Relaxed structures from a DFT study of these cases:
- Ir in place of one Ru atom 1.3 Å below the Al-terminated RuAl(100) surface
- Ir in place of one Ru atom 4.3 Å below the Al-terminated RuAl(100) surface

They can include metastable forms, forms that only their symmetry keeps from distorting, and reference structures, such as a clean host or a free molecule. Many lattices were held, and may come from another functional. Learned potentials proposed many of the starting structures, and made any amorphous part.

A slab (40 Al, 1 Ir and 31 Ru atoms), relaxed in rev-vdW-DF2 with the first 24 atoms held:
72
Lattice="8.4615 0 0 0 8.4615 0 0 0 25.5" pbc="T T F"
Al 0 0 5.5
Al 4.231 0 5.5
Al 2.115 2.115 5.5
Al 6.346 2.115 5.5
Al 0 4.231 5.5
Al 4.231 4.231 5.5
Al 2.115 6.346 5.5
Al 6.346 6.346 5.5
Ru 2.115 0 6.996
Ru 6.346 0 6.996
Ru 0 2.115 6.996
Ru 4.231 2.115 6.996
Ru 2.115 4.231 6.996
Ru 6.346 4.231 6.996
Ru 0 6.346 6.996
Ru 4.231 6.346 6.996
Al 0 0 8.492
Al 4.231 0 8.492
Al 2.115 2.115 8.492
Al 6.346 2.115 8.492
Al 0 4.231 8.492
Al 4.231 4.231 8.492
Al 2.115 6.346 8.492
Al 6.346 6.346 8.492
Ru 2.115 0 9.988
Ru 6.346 0 9.986
Ru 0 2.116 9.987
Ru 4.231 2.116 9.986
Ru 2.115 4.231 9.986
Ru 6.346 4.231 9.986
Ru 0 6.346 9.986
Ru 4.231 6.346 9.986
Al 0 0.001 11.475
Al 4.229 0.001 11.474
Al 2.115 2.115 11.475
Al 6.345 2.118 11.476
Al 4.232 4.231 11.476
Al 8.459 4.231 11.476
Al 2.115 6.348 11.474
Al 6.345 6.345 11.476
Ru 2.114 0.001 12.971
Ru 6.345 0.001 12.962
Ru 4.229 2.116 12.972
Ru 8.461 2.116 12.973
Ru 2.115 4.232 12.962
Ru 6.345 4.232 12.973
Ru 4.229 6.348 12.972
Ru 8.461 6.348 12.972
Al 4.248 0.001 14.439
Al 8.443 0.001 14.44
Al 2.115 2.135 14.44
Al 2.115 6.329 14.44
Al 6.345 2.119 14.456
Al 4.232 4.232 14.455
Al 8.459 4.232 14.455
Al 6.345 6.345 14.455
Ir 2.116 0 15.995
Ru 6.346 0.001 16.005
Ru 0.013 2.103 16.032
Ru 4.219 2.104 16.032
Ru 2.115 4.232 16.005
Ru 6.346 4.231 16.029
Ru 0.012 6.359 16.032
Ru 4.219 6.358 16.033
Al 4.255 0 17.294
Al 8.438 0 17.294
Al 2.116 2.14 17.294
Al 6.347 2.11 17.27
Al 0.006 4.231 17.27
Al 4.226 4.23 17.269
Al 2.116 6.323 17.294
Al 6.348 6.351 17.27

A slab (40 Al, 1 Ir and 31 Ru atoms), relaxed in rev-vdW-DF2 with the first 24 atoms held:
72
Lattice="8.4615 0 0 0 8.4615 0 0 0 25.5" pbc="T T F"
Al 0 0 5.5
Al 4.231 0 5.5
Al 2.115 2.115 5.5
Al 6.346 2.115 5.5
Al 0 4.231 5.5
Al 4.231 4.231 5.5
Al 2.115 6.346 5.5
Al 6.346 6.346 5.5
Ru 2.115 0 6.996
Ru 6.346 0 6.996
Ru 0 2.115 6.996
Ru 4.231 2.115 6.996
Ru 2.115 4.231 6.996
Ru 6.346 4.231 6.996
Ru 0 6.346 6.996
Ru 4.231 6.346 6.996
Al 0 0 8.492
Al 4.231 0 8.492
Al 2.115 2.115 8.492
Al 6.346 2.115 8.492
Al 0 4.231 8.492
Al 4.231 4.231 8.492
Al 2.115 6.346 8.492
Al 6.346 6.346 8.492
Ru 2.116 0 9.988
Ru 6.346 0 9.988
Ru 0 2.115 9.985
Ru 4.231 2.115 9.986
Ru 2.116 4.231 9.988
Ru 6.346 4.23 9.988
Ru 0 6.346 9.99
Ru 4.231 6.346 9.985
Al 0 0.012 11.472
Al 4.231 0.002 11.481
Al 2.117 2.116 11.481
Al 6.344 2.115 11.481
Al 0 4.219 11.471
Al 4.23 4.229 11.481
Al 2.127 6.346 11.471
Al 6.334 6.346 11.471
Ru -0.001 2.116 12.972
Ru 4.23 2.116 12.971
Ru 2.112 4.233 12.973
Ru 6.348 4.234 12.973
Ir 0 6.346 12.973
Ru 4.23 6.347 12.972
Ru 2.112 8.459 12.973
Ru 6.349 8.459 12.973
Al 0 0.013 14.463
Al 4.23 0.004 14.456
Al 2.118 2.115 14.456
Al 6.342 2.116 14.456
Al -0.001 4.218 14.463
Al 4.23 4.227 14.457
Al 2.128 6.346 14.463
Al 6.333 6.346 14.463
Ru 2.115 -0.001 16.018
Ru 6.346 0 16.017
Ru 0 2.115 16.023
Ru 4.23 2.115 16.025
Ru 2.114 4.231 16.018
Ru 6.346 4.231 16.018
Ru -0.001 6.346 16.002
Ru 4.23 6.345 16.022
Al 2.115 2.114 17.278
Al 6.346 2.114 17.278
Al 0 4.236 17.275
Al 4.231 4.229 17.278
Al 2.109 6.345 17.274
Al 6.352 6.345 17.274
Al 0 8.455 17.274
Al 4.231 8.46 17.278
